Relaxed surfaces of Zn3Mn (P63/mmc)

Miller indices refer to the conventional cell with roughly a = 5.4 Å, c = 4.4 Å. A slab's termination, or an adsorbate's site, needn't be the most stable one. Unless it was free, the lattice is the bulk crystal's, which may come from another functional.

A (10-10) slab (6 Mn and 18 Zn atoms, net moment 21.7 μB), relaxed in r2SCAN:
24
Lattice="4.3094 0 0 0 5.4737 0 0 0 26.919" pbc="T T F"
Zn 1.077 1.346 7.239
Zn 1.077 4.128 7.239
Zn 3.232 2.737 7.767
Mn 3.232 0 7.918
Mn 1.077 2.737 9.503
Zn 1.077 0 9.586
Zn 3.232 1.382 10.289
Zn 3.232 4.091 10.289
Zn 1.077 1.377 11.903
Zn 1.077 4.097 11.903
Zn 3.232 0 12.666
Mn 3.232 2.737 12.657
Mn 1.077 0 14.262
Zn 1.077 2.737 14.253
Zn 3.232 1.36 15.016
Zn 3.232 4.114 15.016
Zn 1.077 1.354 16.63
Zn 1.077 4.119 16.63
Zn 3.232 2.737 17.333
Mn 3.232 0 17.416
Mn 1.077 2.737 19.001
Zn 1.077 0 19.152
Zn 3.232 1.391 19.68
Zn 3.232 4.083 19.68

A (0001) slab (6 Mn and 18 Zn atoms, net moment 23.1 μB), relaxed in r2SCAN:
24
Lattice="5.4737 0 0 -2.7368 4.7403 0 0 0 25.0535" pbc="T T F"
Zn 1.325 0.765 7.056
Zn 4.149 0.765 7.056
Mn 0 3.16 7.077
Zn 2.737 3.211 7.056
Mn 2.737 1.58 9.215
Zn 0 1.574 9.295
Zn -1.374 3.953 9.295
Zn 1.374 3.953 9.295
Zn 1.373 0.793 11.444
Zn 4.101 0.793 11.444
Zn 2.737 3.155 11.444
Mn 0 3.16 11.455
Zn 0 1.585 13.609
Mn 2.737 1.58 13.599
Zn -1.364 3.948 13.609
Zn 1.364 3.948 13.609
Zn 1.363 0.787 15.758
Zn 4.11 0.787 15.758
Mn 0 3.16 15.838
Zn 2.737 3.166 15.758
Zn 0 1.529 17.998
Mn 2.737 1.58 17.976
Zn -1.412 3.976 17.998
Zn 1.412 3.976 17.998

A (11-20) slab (8 Mn and 24 Zn atoms, net moment 28 μB), relaxed in r2SCAN:
32
Lattice="4.3094 0 0 0 9.4807 0 0 0 25.224" pbc="T T F"
Zn 3.232 4.031 7.334
Zn 1.077 5.45 7.334
Zn 3.232 1.712 8.516
Zn 1.077 7.769 8.516
Mn 1.077 3.185 8.588
Mn 3.232 6.296 8.588
Zn 1.077 0.745 9.646
Zn 3.232 8.736 9.646
Zn 3.232 3.986 10.035
Zn 1.077 5.494 10.035
Mn 3.232 1.578 11.15
Mn 1.077 7.902 11.15
Zn 1.077 3.144 11.337
Zn 3.232 6.336 11.337
Zn 1.077 0.777 12.489
Zn 3.232 8.704 12.489
Zn 3.232 3.964 12.735
Zn 1.077 5.517 12.735
Zn 3.232 1.596 13.887
Zn 1.077 7.885 13.887
Mn 1.077 3.162 14.074
Mn 3.232 6.319 14.074
Zn 1.077 0.754 15.189
Zn 3.232 8.727 15.189
Zn 3.232 3.995 15.578
Zn 1.077 5.486 15.578
Mn 3.232 1.555 16.636
Mn 1.077 7.925 16.636
Zn 1.077 3.028 16.708
Zn 3.232 6.452 16.708
Zn 1.077 0.71 17.89
Zn 3.232 8.771 17.89

A (21-30) slab (12 Mn and 36 Zn atoms, net moment 43.3 μB), relaxed in r2SCAN:
48
Lattice="4.3094 0 0 0 14.482 0 0 0 26.2216" pbc="T T F"
Zn 1.077 0.078 7.374
Zn 3.232 13.145 7.613
Zn 1.077 2.578 8.174
Mn 3.232 1.113 8.46
Zn 1.077 5.146 8.996
Mn 1.077 12.522 8.994
Zn 3.232 3.692 9.149
Zn 3.232 11.051 9.175
Zn 1.077 7.632 9.756
Zn 1.077 0.56 10.035
Mn 3.232 6.199 10.095
Zn 3.232 13.557 10.294
Zn 1.077 10.285 10.463
Zn 3.232 8.808 10.699
Mn 1.077 3.117 10.76
Zn 3.232 1.612 11.177
Zn 1.077 5.652 11.663
Zn 1.077 12.941 11.72
Mn 3.232 11.368 11.8
Zn 3.232 4.132 11.937
Mn 1.077 8.25 12.329
Zn 1.077 1.059 12.708
Zn 3.232 6.741 12.761
Zn 3.232 14.006 12.953
Zn 1.077 10.82 13.269
Zn 1.077 3.603 13.46
Zn 3.232 9.285 13.514
Mn 3.232 2.094 13.893
Zn 1.077 6.213 14.285
Mn 1.077 13.459 14.421
Zn 3.232 11.885 14.502
Zn 3.232 4.692 14.558
Zn 1.077 8.732 15.045
Zn 1.077 1.536 15.523
Mn 3.232 7.227 15.461
Zn 3.232 0.06 15.759
Zn 1.077 11.269 15.928
Mn 1.077 4.145 16.127
Zn 3.232 9.784 16.187
Zn 3.232 2.712 16.465
Zn 1.077 13.775 17.046
Zn 1.077 6.652 17.073
Zn 3.232 5.198 17.225
Mn 3.232 12.305 17.227
Mn 1.077 9.231 17.761
Zn 3.232 7.766 18.048
Zn 1.077 11.681 18.609
Zn 3.232 10.266 18.848
